Relaxed structures from a DFT study of interstitial H in amorphous In-Ga-Zn oxide (In:Ga:Zn = 2:1:3)

They can include metastable forms and reference structures, such as a clean host or a free molecule. Learned potentials proposed many of the starting structures, and made any amorphous part.

A periodic cell (Ga12HIn24O90Zn36, charge +1), relaxed in r2SCAN:
163
Lattice="12.6329 0 0 0 12.6329 0 0 0 12.6329" pbc="T T T"
In 5.458 2.935 0.043
Ga 8.897 4.473 0.014
Zn 8.546 9.483 0.04
In 6.502 12.002 0.049
Zn 4.185 5.753 0.426
Zn 11.058 7.115 0.383
In 1.82 8.468 0.366
O 3.437 2.155 0.536
Ga 0.672 5.062 0.539
Zn 1.458 1.79 0.612
Zn 11.401 9.914 0.6
O 8.509 11.34 0.597
O 1.636 10.821 0.673
Zn 10.879 0.381 0.756
O 2.213 6.146 0.82
O 12.094 1.87 0.895
O 5.459 7.1 0.903
O 5.674 10.281 1.055
O 12.499 8.393 1.189
O 6.285 1.079 1.265
Zn 3.607 10.852 1.271
O 9.351 3.982 1.736
O 5.078 4.269 1.659
In 7.974 2.296 1.821
In 8.309 6.768 1.934
O 8.086 8.795 1.886
O 11.111 11.357 1.908
O 2.954 9.01 2.051
O 9.452 0.908 2.166
O 0.108 4.396 2.182
O 10.421 6.498 2.204
Zn 0.581 11.646 2.171
Zn 3.687 2.903 2.347
Zn 4.577 8.049 2.335
O 1.42 0.792 2.407
Ga 9.195 11.677 2.361
Ga 6.761 9.863 2.536
Zn 0.244 2.383 2.838
Zn 2.203 5.785 2.818
Zn 11.815 7.758 2.941
O 3.957 11.68 3.002
Zn 5.726 0.145 3.115
O 7.37 11.508 3.103
In 10.907 4.593 3.249
Ga 5.426 5.264 3.191
O 7.193 5.823 3.339
O 4.079 6.492 3.351
O 2.773 4.104 3.501
O 4.568 1.666 3.565
O 0.995 7.152 3.597
Zn 1.674 9.025 3.555
O 5.567 9.092 3.727
O 0.806 10.692 3.817
O 7.675 2.449 3.859
In 2.793 0.597 4.061
O 11.405 2.312 4.113
O 10.899 8.883 4.086
O 9.725 11.79 4.229
In 9.568 1.415 4.33
O 1.518 2.214 4.721
In 4.19 10.47 4.723
In 11.542 10.758 4.704
O 5.547 4.435 4.854
In 7.67 4.378 4.928
O 9.654 4.363 4.92
Zn 5.504 2.38 5.111
O 12.079 5.234 5.054
Zn 3.769 7.065 5.157
O 2.832 8.806 5.199
O 5.839 12.121 5.21
Ga 2.538 3.74 5.346
Ga 0.768 6.405 5.294
O 7.99 9.407 5.392
In 7.853 11.484 5.385
Zn 6.366 8.539 5.542
Zn 9.682 8.582 5.496
O 2.471 5.699 5.752
O 3.144 12.023 5.785
In 12.612 1.722 5.941
O 12.268 12.316 6.016
O 8.577 0.783 6.055
O 3.875 2.669 6.084
H 7.587 1.931 6.308
O 5.294 7.164 6.328
O 6.95 2.703 6.496
In 10.701 4.982 6.649
O 0.532 7.624 6.621
O 5.044 9.799 6.592
O 10.829 10.007 6.649
Zn 5.473 5.274 6.675
O 10.043 7.068 6.756
Zn 1.512 11.871 6.838
O 7.469 5.417 6.923
Ga 2.04 8.665 6.905
O 11.621 3.066 7.051
In 5.136 11.778 7.209
O 1.846 3.832 7.346
Zn 11.512 8.322 7.408
O 1.438 10.166 7.639
Zn 11.297 11.609 7.62
O 1.442 1.008 7.658
Zn 8.396 7.011 7.772
O 7.208 11.556 7.79
Zn 8.404 0.4 7.95
In 3.216 2.216 7.941
Zn 2.691 5.557 7.899
O 3.035 7.663 8.143
In 5.063 8.326 8.195
In 7.496 3.783 8.288
O 9.548 3.955 8.315
O 4.533 4.606 8.253
Zn 0.302 3.778 8.44
O 4.784 0.694 8.509
Zn 10.576 2.277 8.49
O 10.175 0.407 8.566
O 7.148 8.25 8.604
O 11.875 5.403 8.78
O 7.677 1.868 9.29
O 11.921 8.457 9.303
O 12.333 11.715 9.301
Zn 0.66 9.915 9.41
O 5.011 10.191 9.36
Zn 0.733 0.836 9.469
In 7.293 10.24 9.526
Ga 6.174 0.818 9.726
O 12.188 2.43 9.695
O 9.28 6.881 9.705
Zn 10.175 5.164 9.765
O 2.7 2.354 9.912
Ga 5.083 5.151 9.923
O 2.122 5.679 9.852
O 9.359 10.318 9.897
O 6.927 4.928 9.98
In 0.216 6.678 10.124
O 5.054 7.006 10.069
Zn 10.196 8.604 10.22
Zn 3.092 7.483 10.307
O 2.104 10.938 10.359
In 10.508 11.947 10.419
In 7.382 6.965 10.614
O 6.984 12.072 10.652
Zn 2.455 4.023 10.835
Ga 3.83 10.451 10.752
O 5.349 1.739 11.04
Zn 8.658 2.14 10.992
O 1.363 8.185 10.982
In 3.421 0.99 11.321
O 9.958 3.866 11.252
O 7.163 8.927 11.379
O 1.312 0.697 11.523
O 4.346 4.521 11.515
O 10.141 1.05 11.586
In 11.73 2.721 11.676
Ga 1.005 11.529 11.732
O 3.737 8.901 11.775
O 12.096 5.872 12
O 11.828 11.325 11.955
O 4.271 11.804 12.002
O 1.073 3.589 12.143
O 10.228 8.654 12.216
Zn 5.545 8.66 12.419
O 7.612 3.077 12.453
O 8.283 6.179 12.531

A periodic cell (Ga12HIn24O90Zn36, charge +1), relaxed in HSE06:
163
Lattice="12.6329 0 0 0 12.6329 0 0 0 12.6329" pbc="T T T"
In 5.458 2.936 0.044
Ga 8.895 4.471 0.019
Zn 8.537 9.478 0.039
In 6.491 12.011 0.05
Zn 4.184 5.743 0.432
Zn 11.076 7.126 0.386
In 1.817 8.461 0.379
O 3.443 2.164 0.539
Ga 0.667 5.047 0.549
Zn 1.458 1.78 0.594
Zn 11.409 9.918 0.571
O 8.481 11.332 0.604
Zn 10.854 0.375 0.718
O 1.625 10.824 0.68
O 2.207 6.118 0.844
O 12.089 1.848 0.855
O 5.434 7.105 0.917
O 5.668 10.294 1.047
O 12.501 8.401 1.194
O 6.295 1.079 1.271
Zn 3.597 10.844 1.27
O 9.362 3.974 1.727
O 5.086 4.262 1.664
In 7.986 2.297 1.821
In 8.314 6.779 1.923
O 8.063 8.789 1.884
O 11.098 11.365 1.865
O 2.941 9.002 2.05
O 9.446 0.901 2.153
O 0.06 4.366 2.167
O 10.413 6.511 2.199
Zn 0.564 11.648 2.173
Ga 9.197 11.672 2.344
O 1.4 0.809 2.41
Zn 3.698 2.916 2.364
Zn 4.568 8.054 2.356
Ga 6.751 9.875 2.521
Zn 0.171 2.359 2.802
Zn 2.224 5.795 2.838
Zn 11.811 7.772 2.947
O 3.947 11.682 3.003
Zn 5.71 0.146 3.106
O 7.372 11.506 3.105
In 10.896 4.628 3.241
Ga 5.45 5.274 3.179
O 7.216 5.811 3.313
O 4.1 6.488 3.371
O 2.752 4.099 3.516
O 4.56 1.665 3.586
O 0.992 7.153 3.609
Zn 1.679 9.027 3.569
O 5.564 9.12 3.727
O 0.771 10.679 3.809
O 7.724 2.456 3.85
In 2.78 0.601 4.044
O 11.391 2.283 4.134
O 10.884 8.886 4.093
O 9.735 11.777 4.205
In 9.57 1.377 4.312
In 4.194 10.493 4.734
In 11.536 10.744 4.718
O 1.541 2.194 4.763
O 5.58 4.442 4.839
In 7.686 4.371 4.912
O 9.658 4.431 4.901
Zn 5.486 2.405 5.128
O 12.08 5.249 5.057
Zn 3.773 7.067 5.175
O 2.844 8.817 5.202
O 5.839 12.092 5.22
Ga 0.774 6.407 5.304
In 7.851 11.477 5.348
Ga 2.535 3.738 5.361
O 7.991 9.42 5.433
Zn 6.349 8.576 5.546
Zn 9.684 8.587 5.518
O 2.47 5.699 5.76
O 3.132 12.037 5.753
In 12.607 1.726 5.931
O 8.567 0.748 6.026
O 12.262 12.328 6.002
O 3.894 2.722 6.126
H 7.59 1.932 6.287
O 5.304 7.178 6.339
O 6.974 2.705 6.486
In 10.702 4.985 6.636
O 0.552 7.629 6.624
O 5.02 9.81 6.61
Zn 5.497 5.287 6.668
O 10.85 9.998 6.654
O 10.051 7.065 6.774
Zn 1.511 11.877 6.812
O 7.485 5.402 6.916
Ga 2.056 8.67 6.909
O 11.626 3.072 7.038
In 5.164 11.773 7.219
O 1.847 3.826 7.351
Zn 11.531 8.308 7.42
O 1.439 10.173 7.617
Zn 11.287 11.628 7.598
O 1.44 1 7.667
Zn 8.397 7.001 7.785
O 7.195 11.563 7.837
Zn 8.394 0.405 7.93
In 3.193 2.193 7.936
Zn 2.71 5.545 7.907
O 3.051 7.683 8.152
In 5.07 8.331 8.207
In 7.512 3.782 8.281
O 9.556 3.957 8.304
O 4.551 4.651 8.254
Zn 0.295 3.789 8.432
O 4.787 0.685 8.501
Zn 10.594 2.278 8.483
O 10.163 0.412 8.55
O 7.146 8.254 8.611
O 11.881 5.409 8.802
O 7.662 1.872 9.285
O 11.937 8.449 9.322
O 12.318 11.727 9.279
Zn 0.64 9.939 9.375
O 5.012 10.175 9.38
Zn 0.728 0.829 9.472
In 7.288 10.238 9.544
Ga 6.17 0.807 9.726
O 12.193 2.43 9.698
O 9.275 6.882 9.715
Zn 10.173 5.163 9.76
O 2.123 5.668 9.848
O 2.743 2.355 9.914
Ga 5.098 5.162 9.924
O 9.351 10.324 9.914
O 6.939 4.937 9.958
In 0.228 6.665 10.142
O 5.067 7.01 10.088
Zn 10.201 8.609 10.224
Zn 3.095 7.479 10.31
O 2.084 10.894 10.367
In 10.51 11.947 10.394
In 7.386 6.964 10.613
O 6.967 12.066 10.666
Zn 2.466 4.018 10.84
Ga 3.82 10.447 10.755
Zn 8.642 2.141 10.994
O 1.376 8.128 11.027
O 5.37 1.717 11.064
In 3.437 1.002 11.331
O 9.955 3.863 11.259
O 7.159 8.91 11.38
O 1.343 0.681 11.509
O 4.367 4.52 11.514
O 10.134 1.042 11.553
In 11.723 2.727 11.665
Ga 1.015 11.522 11.734
O 3.73 8.91 11.786
O 11.838 11.317 11.915
O 12.101 5.868 12.012
O 4.253 11.808 11.99
O 1.064 3.585 12.138
O 10.222 8.652 12.22
Zn 5.536 8.653 12.418
O 7.608 3.075 12.466
O 8.266 6.167 12.538

A periodic cell (Ga12HIn24O90Zn36, charge +1), relaxed in r2SCAN:
163
Lattice="12.6329 0 0 0 12.6329 0 0 0 12.6329" pbc="T T T"
Ga 8.913 4.42 0.052
Zn 8.527 9.443 0.079
In 6.459 11.973 0.062
Zn 10.973 7.065 0.378
In 1.806 8.427 0.394
Zn 11.447 9.908 0.419
O 3.481 2.121 0.512
Ga 0.702 5.091 0.53
Zn 4.244 5.713 0.486
Zn 1.504 1.786 0.561
O 8.491 11.3 0.625
O 1.622 10.79 0.651
Zn 10.817 0.604 0.825
O 2.264 6.136 0.829
O 12.13 1.981 0.883
O 5.529 7.087 0.92
O 5.644 10.258 1.058
O 12.451 8.376 1.181
Zn 3.581 10.815 1.247
O 6.257 1.056 1.253
O 11.222 11.482 1.597
O 5.148 4.212 1.672
In 7.93 2.232 1.844
O 9.37 3.877 1.768
In 8.146 6.701 1.95
O 8.054 8.743 1.932
O 2.966 8.979 2.062
Zn 0.556 11.681 2.119
O 0.174 4.466 2.206
O 10.321 6.473 2.219
O 9.445 0.884 2.333
Zn 3.815 2.803 2.349
Zn 4.589 8.003 2.345
Ga 9.294 11.613 2.276
O 1.459 0.812 2.381
Ga 6.736 9.853 2.525
Zn 0.335 2.445 2.777
Zn 2.204 5.723 2.824
Zn 11.759 7.718 2.883
Zn 5.68 0.077 2.986
O 3.955 11.629 3.017
O 7.302 11.518 3.076
In 10.909 4.593 3.236
Ga 5.367 5.129 3.299
O 7.157 5.686 3.415
O 4.103 6.456 3.369
O 2.904 4.068 3.484
O 1.004 7.105 3.548
Zn 1.615 8.972 3.509
O 4.654 1.607 3.649
O 5.544 9.1 3.742
O 0.85 10.693 3.749
O 7.561 2.418 3.888
O 9.789 11.097 3.95
In 2.822 0.595 4.034
O 11.513 2.392 4.041
In 9.582 1.795 4.398
O 11.314 8.579 4.452
O 1.581 2.22 4.726
In 4.048 10.375 4.715
In 11.662 10.642 4.77
O 9.61 4.069 4.934
O 5.49 4.452 5.045
O 11.953 5.303 5.029
In 7.602 4.299 5.091
In 8.034 11.427 5.143
Zn 6.067 1.726 5.156
Zn 3.724 7.027 5.16
O 2.753 8.757 5.215
Ga 2.495 3.774 5.313
Ga 0.655 6.479 5.26
Zn 9.706 8.599 5.446
O 6.115 12.396 5.355
Zn 6.35 8.571 5.537
O 8.002 9.378 5.491
O 2.373 5.699 5.7
H 4.699 3.392 5.756
O 3.203 12.037 5.769
O 9.135 0.431 5.853
In 0.002 1.736 5.906
O 12.296 12.337 5.941
O 3.976 2.74 6.021
O 5.239 7.248 6.343
O 5.079 9.905 6.538
O 7.154 2.576 6.628
In 10.641 4.976 6.656
O 0.517 7.546 6.722
O 10.776 10.068 6.67
Zn 5.524 5.427 6.808
O 10.022 7.062 6.757
Zn 1.508 11.913 6.841
Ga 1.985 8.645 6.946
O 11.627 3.073 7.021
O 7.491 5.473 6.972
In 5.119 11.877 7.174
O 1.886 3.822 7.302
Zn 11.482 8.366 7.385
Zn 11.018 11.845 7.442
Zn 8.207 0.9 7.518
O 1.509 1.071 7.581
O 1.368 10.187 7.559
Zn 8.412 7.109 7.803
Zn 2.661 5.592 7.87
In 3.269 2.275 7.955
O 3.044 7.692 8.147
In 5.058 8.413 8.203
O 7.011 12.056 8.159
In 7.483 3.801 8.335
O 9.551 3.997 8.312
O 4.515 4.62 8.269
Zn 0.313 3.816 8.395
O 9.918 0.508 8.509
O 4.653 0.733 8.534
Zn 10.565 2.295 8.48
O 7.146 8.35 8.595
O 11.87 5.409 8.79
O 12.26 11.928 9.052
O 11.928 8.5 9.283
Zn 0.47 10.12 9.307
Zn 0.764 0.907 9.407
O 7.647 1.973 9.384
O 5.019 10.224 9.366
Ga 6.264 0.698 9.609
In 7.307 10.333 9.553
O 12.191 2.473 9.656
O 9.287 6.912 9.717
Zn 10.166 5.181 9.777
O 2.105 5.671 9.8
O 9.367 10.343 9.85
O 2.635 2.374 9.909
Ga 5.074 5.198 9.935
O 6.914 4.993 10
In 0.198 6.705 10.107
O 5.036 7.048 10.057
Zn 10.216 8.655 10.218
Zn 3.077 7.484 10.309
O 2.09 10.925 10.26
In 10.513 12.005 10.3
In 7.405 6.987 10.639
Ga 3.798 10.442 10.729
Zn 2.464 4.054 10.822
O 7.04 12.069 10.766
O 5.382 1.647 10.978
Zn 8.676 2.088 10.997
O 1.377 8.095 11.046
In 3.443 0.968 11.239
O 9.963 3.865 11.263
O 7.155 8.928 11.397
O 1.308 0.664 11.511
O 4.357 4.529 11.519
O 11.949 10.935 11.502
O 10.209 1.043 11.595
In 11.776 2.785 11.636
Ga 1.045 11.482 11.686
O 3.723 8.913 11.783
O 12.084 5.859 12.012
O 4.217 11.776 12.006
O 1.112 3.613 12.142
O 10.179 8.611 12.208
Zn 5.52 8.643 12.403
O 7.629 3.028 12.486
In 5.469 2.903 12.583
O 8.293 6.126 12.561

A periodic cell (Ga12HIn24O90Zn36, charge +1), relaxed in HSE06:
163
Lattice="12.6329 0 0 0 12.6329 0 0 0 12.6329" pbc="T T T"
Ga 8.912 4.42 0.064
Zn 8.518 9.442 0.082
In 6.455 11.98 0.059
Zn 11.001 7.09 0.38
In 1.8 8.425 0.396
Zn 11.452 9.922 0.422
Zn 1.509 1.776 0.535
O 3.487 2.139 0.504
Ga 0.69 5.08 0.533
Zn 4.238 5.707 0.487
O 8.472 11.297 0.64
O 1.614 10.798 0.653
Zn 10.798 0.583 0.783
O 12.129 1.944 0.836
O 2.251 6.114 0.843
O 5.491 7.097 0.926
O 5.64 10.273 1.048
O 6.264 1.054 1.248
O 12.457 8.389 1.192
Zn 3.573 10.806 1.245
O 11.207 11.489 1.605
O 5.151 4.211 1.683
In 7.924 2.235 1.843
O 9.368 3.871 1.771
O 8.03 8.74 1.932
In 8.178 6.715 1.956
O 2.946 8.969 2.056
Zn 0.552 11.686 2.127
O 0.111 4.436 2.179
O 10.325 6.475 2.213
O 9.435 0.894 2.316
Ga 9.292 11.625 2.275
O 1.45 0.835 2.383
Zn 3.813 2.824 2.36
Zn 4.571 8.004 2.361
Ga 6.725 9.865 2.514
Zn 0.269 2.425 2.732
Zn 2.224 5.732 2.833
Zn 11.764 7.71 2.896
Zn 5.663 0.081 2.974
O 3.94 11.626 3.021
O 7.287 11.521 3.08
In 10.893 4.604 3.232
Ga 5.413 5.151 3.287
O 7.195 5.69 3.404
O 4.117 6.441 3.381
O 2.832 4.044 3.484
Zn 1.609 8.972 3.518
O 4.638 1.606 3.646
O 1.003 7.097 3.563
O 5.532 9.121 3.735
O 0.818 10.684 3.749
O 7.566 2.421 3.877
In 2.817 0.597 4.025
O 9.783 11.132 3.951
O 11.508 2.361 4.053
In 9.574 1.786 4.377
O 11.272 8.601 4.429
In 4.042 10.385 4.721
O 1.61 2.175 4.796
In 11.64 10.639 4.766
O 9.613 4.066 4.918
O 5.513 4.463 5.026
O 11.933 5.317 5.023
In 7.611 4.288 5.09
In 8.026 11.441 5.126
Zn 6.061 1.739 5.154
Zn 3.727 7.02 5.171
O 2.765 8.759 5.21
Ga 2.503 3.753 5.321
Ga 0.666 6.453 5.267
O 6.12 12.413 5.367
Zn 6.339 8.613 5.535
Zn 9.698 8.605 5.479
O 7.998 9.408 5.497
O 2.377 5.682 5.704
O 9.108 0.446 5.831
H 4.712 3.409 5.807
O 3.198 12.042 5.751
In 12.619 1.723 5.895
O 12.286 12.334 5.937
O 3.999 2.755 6.046
O 5.248 7.27 6.343
O 5.062 9.925 6.543
O 7.161 2.6 6.623
In 10.63 4.966 6.638
O 0.535 7.544 6.706
O 10.793 10.049 6.671
Zn 5.56 5.452 6.79
O 10.029 7.05 6.77
Zn 1.506 11.904 6.815
Ga 1.999 8.641 6.941
O 11.641 3.078 7.008
O 7.517 5.465 6.963
In 5.139 11.884 7.169
O 1.903 3.808 7.312
Zn 11.502 8.341 7.391
Zn 11.027 11.827 7.442
Zn 8.209 0.89 7.516
O 1.375 10.18 7.545
O 1.499 1.043 7.608
Zn 8.417 7.099 7.822
In 3.241 2.23 7.948
Zn 2.693 5.571 7.885
O 3.062 7.705 8.146
In 5.067 8.418 8.209
O 7.009 12.055 8.173
In 7.5 3.802 8.327
O 9.563 3.998 8.302
O 4.545 4.673 8.259
Zn 0.316 3.812 8.388
O 9.929 0.509 8.491
O 4.662 0.728 8.522
Zn 10.584 2.294 8.471
O 7.147 8.366 8.585
O 11.888 5.403 8.817
O 12.241 11.902 9.061
O 11.937 8.484 9.296
Zn 0.478 10.109 9.288
Zn 0.747 0.877 9.417
O 7.641 1.978 9.378
O 5.021 10.21 9.376
Ga 6.267 0.693 9.609
In 7.303 10.326 9.56
O 12.197 2.462 9.66
O 9.281 6.913 9.731
Zn 10.172 5.182 9.772
O 2.116 5.673 9.805
O 2.695 2.387 9.912
Ga 5.092 5.214 9.93
O 9.356 10.349 9.86
O 6.93 5.005 9.979
In 0.214 6.693 10.12
O 5.054 7.057 10.071
Zn 10.22 8.664 10.225
Zn 3.084 7.488 10.306
O 2.077 10.891 10.267
In 10.502 12.004 10.288
In 7.414 6.98 10.654
Ga 3.794 10.444 10.727
Zn 2.479 4.054 10.83
O 7.019 12.052 10.768
O 5.407 1.633 10.999
Zn 8.657 2.102 11.002
O 1.383 8.066 11.069
In 3.466 0.982 11.243
O 9.966 3.871 11.278
O 7.156 8.908 11.399
O 1.346 0.652 11.484
O 4.384 4.534 11.515
O 11.937 10.991 11.53
O 10.188 1.039 11.565
In 11.768 2.786 11.624
Ga 1.049 11.48 11.683
O 3.715 8.923 11.784
O 12.09 5.869 12.017
O 4.206 11.784 11.991
O 1.096 3.615 12.131
O 10.181 8.625 12.217
Zn 5.512 8.64 12.399
O 7.622 3.036 12.5
In 5.466 2.909 12.583
O 8.277 6.118 12.58

A periodic cell (Ga12HIn24O90Zn36, charge +1), relaxed in r2SCAN:
163
Lattice="12.6329 0 0 0 12.6329 0 0 0 12.6329" pbc="T T T"
Ga 8.929 4.435 0.052
Zn 8.526 9.491 0.061
In 6.427 12.021 0.069
Zn 4.233 5.736 0.446
Zn 11.013 7.09 0.378
In 1.822 8.447 0.383
Zn 11.457 9.919 0.447
O 3.485 2.132 0.487
Ga 0.712 5.091 0.529
Zn 1.517 1.777 0.562
O 1.644 10.809 0.663
O 8.454 11.325 0.669
O 2.267 6.147 0.824
Zn 10.823 0.63 0.858
O 12.156 1.981 0.9
O 5.514 7.103 0.897
O 5.629 10.291 1.064
O 12.475 8.391 1.198
O 6.267 1.081 1.285
Zn 3.587 10.857 1.292
O 5.144 4.237 1.64
O 11.23 11.498 1.614
O 9.414 3.885 1.755
In 7.948 2.261 1.851
In 8.216 6.769 1.92
O 8.053 8.8 1.924
O 2.969 9.002 2.067
Zn 0.574 11.693 2.139
O 0.198 4.464 2.208
O 10.356 6.478 2.215
Zn 3.782 2.826 2.311
Zn 4.585 8.014 2.326
Ga 9.311 11.623 2.288
O 1.497 0.804 2.392
O 9.438 0.885 2.357
Ga 6.722 9.894 2.527
Zn 0.374 2.437 2.828
Zn 2.208 5.695 2.821
Zn 11.796 7.689 2.896
Zn 5.744 0.175 3.068
O 4.002 11.661 3.074
In 10.939 4.568 3.235
Ga 5.42 5.194 3.215
O 7.277 11.53 3.177
O 4.104 6.461 3.344
O 7.196 5.782 3.375
O 2.892 4.046 3.487
Zn 1.606 8.946 3.505
O 4.633 1.651 3.631
O 1.024 7.078 3.565
O 5.538 9.096 3.728
O 0.871 10.679 3.758
O 7.558 2.497 3.873
O 9.816 11.057 3.94
O 11.485 2.365 4.039
In 2.84 0.614 4.093
In 9.531 1.811 4.426
O 11.344 8.56 4.46
O 1.546 2.221 4.708
In 4.006 10.336 4.709
In 11.685 10.618 4.782
O 9.643 4.08 4.945
O 5.536 4.45 4.923
In 7.657 4.398 5.019
O 11.969 5.282 5.034
Zn 3.725 7.001 5.145
Zn 5.588 2.428 5.206
O 2.74 8.723 5.225
In 8.123 11.329 5.178
Ga 2.583 3.726 5.34
Ga 0.693 6.427 5.277
Zn 9.732 8.532 5.437
Zn 6.346 8.51 5.487
O 8.017 9.294 5.486
O 6.204 12.454 5.521
O 2.41 5.665 5.714
H 6.649 0.628 5.845
O 3.224 12.001 5.816
O 9.091 0.411 5.867
In 12.62 1.726 5.91
O 12.285 12.318 5.947
O 3.892 2.627 6.088
O 5.246 7.193 6.322
O 5.115 9.883 6.487
O 7.085 2.535 6.615
In 10.669 4.963 6.673
Zn 5.467 5.32 6.723
O 0.519 7.501 6.737
O 10.758 10.047 6.668
O 10.022 7.033 6.768
O 7.46 5.46 6.931
Zn 1.491 11.889 6.855
O 11.604 3.046 7.035
Ga 1.976 8.615 6.958
O 1.846 3.82 7.333
In 5.039 11.77 7.318
Zn 11.484 8.345 7.389
Zn 11.036 11.81 7.467
Zn 8.226 0.871 7.576
O 1.45 1.034 7.607
O 1.34 10.157 7.558
Zn 8.394 7.076 7.793
Zn 2.656 5.555 7.882
In 3.223 2.22 7.955
O 3.057 7.689 8.154
In 5.077 8.364 8.172
O 6.996 12.036 8.18
In 7.458 3.777 8.289
O 9.529 3.987 8.31
O 4.509 4.632 8.258
Zn 0.296 3.786 8.419
O 9.935 0.486 8.526
Zn 10.546 2.289 8.501
O 7.153 8.353 8.579
O 4.594 0.646 8.662
O 11.859 5.39 8.806
O 12.245 11.882 9.075
O 11.917 8.479 9.288
Zn 0.475 10.083 9.332
O 4.983 10.229 9.293
Zn 0.727 0.873 9.43
O 7.65 1.953 9.38
Ga 6.271 0.673 9.636
In 7.318 10.313 9.557
O 12.171 2.448 9.676
O 9.273 6.912 9.716
Zn 10.143 5.176 9.772
O 2.115 5.691 9.818
O 2.656 2.393 9.913
Ga 5.087 5.199 9.909
O 9.374 10.335 9.877
O 6.926 4.979 9.97
In 0.202 6.694 10.111
O 5.063 7.05 10.051
Zn 10.213 8.64 10.233
Zn 3.081 7.494 10.297
O 2.083 10.921 10.257
In 10.513 11.998 10.335
In 7.392 6.978 10.64
Ga 3.798 10.448 10.705
Zn 2.473 4.064 10.822
O 7.039 12.03 10.782
O 5.434 1.613 11.034
Zn 8.678 2.107 11
O 1.369 8.113 11.04
In 3.464 0.972 11.201
O 9.97 3.866 11.262
O 7.157 8.931 11.391
O 1.321 0.667 11.497
O 4.371 4.536 11.499
O 11.96 10.944 11.534
O 10.2 1.044 11.619
In 11.779 2.785 11.656
O 3.734 8.914 11.75
Ga 1.059 11.489 11.696
O 12.091 5.863 12.017
O 4.213 11.778 11.985
O 1.115 3.618 12.136
O 10.179 8.628 12.231
Zn 5.524 8.675 12.405
O 7.642 3.047 12.493
In 5.479 2.926 12.583
O 8.298 6.138 12.551

A periodic cell (Ga12HIn24O90Zn36, charge +1), relaxed in HSE06:
163
Lattice="12.6329 0 0 0 12.6329 0 0 0 12.6329" pbc="T T T"
Ga 8.925 4.433 0.058
Zn 8.516 9.475 0.071
In 6.424 12.016 0.072
Zn 4.223 5.725 0.448
Zn 11.036 7.108 0.384
In 1.817 8.443 0.387
Zn 11.467 9.925 0.443
Zn 1.514 1.773 0.544
O 3.489 2.149 0.485
Ga 0.703 5.078 0.537
O 1.64 10.812 0.663
O 8.432 11.307 0.692
Zn 10.817 0.625 0.828
O 2.255 6.126 0.839
O 12.156 1.968 0.864
O 5.477 7.107 0.903
O 5.625 10.296 1.058
O 12.482 8.399 1.209
O 6.273 1.075 1.277
Zn 3.582 10.844 1.29
O 5.144 4.232 1.647
O 11.219 11.503 1.611
O 9.413 3.877 1.75
In 7.948 2.257 1.843
In 8.243 6.768 1.93
O 8.028 8.782 1.928
O 2.951 8.99 2.06
Zn 0.572 11.695 2.143
O 0.153 4.441 2.195
O 10.36 6.471 2.211
O 9.434 0.89 2.336
Zn 3.784 2.843 2.325
Zn 4.571 8.013 2.343
Ga 9.324 11.631 2.28
O 1.49 0.82 2.392
Ga 6.716 9.9 2.52
Zn 0.356 2.433 2.83
Zn 2.225 5.706 2.831
Zn 11.797 7.678 2.909
Zn 5.724 0.179 3.05
O 3.985 11.657 3.075
In 10.924 4.568 3.229
Ga 5.457 5.21 3.201
O 7.253 11.529 3.185
O 7.228 5.766 3.363
O 4.118 6.446 3.357
O 2.826 4.026 3.491
Zn 1.604 8.95 3.513
O 4.614 1.647 3.639
O 1.021 7.077 3.579
O 5.528 9.113 3.724
O 0.839 10.674 3.759
O 7.577 2.491 3.853
O 9.813 11.098 3.943
In 2.829 0.611 4.082
O 11.478 2.343 4.052
In 9.528 1.797 4.406
O 11.299 8.583 4.434
O 1.549 2.188 4.744
In 4.008 10.349 4.716
In 11.665 10.615 4.781
O 9.64 4.08 4.927
O 5.549 4.457 4.902
In 7.656 4.362 5.023
O 11.951 5.298 5.028
Zn 5.564 2.437 5.216
Zn 3.728 6.999 5.155
O 2.754 8.733 5.221
In 8.113 11.346 5.157
Ga 2.57 3.716 5.35
Ga 0.697 6.412 5.283
Zn 6.34 8.547 5.488
Zn 9.725 8.539 5.472
O 8.015 9.327 5.489
O 6.213 12.477 5.543
O 2.408 5.659 5.717
H 6.671 0.645 5.847
O 3.22 12.01 5.795
O 9.058 0.427 5.851
In 12.606 1.714 5.91
O 12.278 12.315 5.944
O 3.891 2.657 6.115
O 5.255 7.213 6.326
O 5.104 9.905 6.49
O 7.089 2.579 6.59
In 10.652 4.952 6.649
Zn 5.494 5.336 6.708
O 0.536 7.509 6.721
O 10.78 10.028 6.672
O 10.027 7.022 6.781
Zn 1.495 11.884 6.832
O 7.479 5.453 6.921
O 11.612 3.053 7.022
Ga 1.99 8.617 6.953
O 1.847 3.813 7.338
In 5.064 11.778 7.318
Zn 11.501 8.32 7.402
O 1.352 10.154 7.55
Zn 11.057 11.789 7.472
Zn 8.243 0.84 7.592
O 1.442 1.019 7.619
Zn 8.392 7.065 7.808
In 3.198 2.193 7.949
Zn 2.678 5.538 7.891
O 3.074 7.71 8.156
In 5.087 8.372 8.178
O 7 12.029 8.199
In 7.473 3.775 8.278
O 9.537 3.988 8.298
O 4.528 4.677 8.25
Zn 0.289 3.795 8.413
O 9.958 0.485 8.516
Zn 10.566 2.291 8.494
O 4.609 0.647 8.641
O 7.154 8.372 8.569
O 11.87 5.394 8.833
O 12.242 11.867 9.086
O 11.927 8.465 9.305
Zn 0.485 10.077 9.318
O 4.988 10.225 9.299
Zn 0.722 0.858 9.437
O 7.648 1.95 9.366
Ga 6.269 0.67 9.639
In 7.317 10.308 9.568
O 12.178 2.444 9.681
O 9.262 6.914 9.727
Zn 10.144 5.178 9.764
O 2.123 5.693 9.818
O 2.697 2.395 9.912
O 6.938 4.985 9.948
Ga 5.102 5.21 9.904
O 9.367 10.345 9.891
In 0.216 6.683 10.13
O 5.085 7.055 10.06
Zn 10.214 8.647 10.239
Zn 3.088 7.499 10.292
O 2.078 10.895 10.264
In 10.515 11.996 10.328
In 7.396 6.969 10.651
Ga 3.8 10.454 10.703
Zn 2.485 4.061 10.823
O 7.015 12.019 10.789
O 5.443 1.616 11.039
Zn 8.664 2.114 11
O 1.377 8.085 11.065
In 3.479 0.987 11.216
O 9.97 3.869 11.271
O 7.157 8.912 11.391
O 1.352 0.656 11.483
O 4.392 4.539 11.492
O 10.186 1.038 11.594
In 11.773 2.791 11.646
O 11.958 10.981 11.55
O 3.731 8.923 11.743
Ga 1.067 11.485 11.693
O 12.098 5.87 12.026
O 4.209 11.787 11.973
O 1.103 3.623 12.123
O 10.182 8.635 12.239
Zn 5.516 8.665 12.402
O 7.634 3.049 12.5
In 5.476 2.93 12.581
O 8.28 6.126 12.569
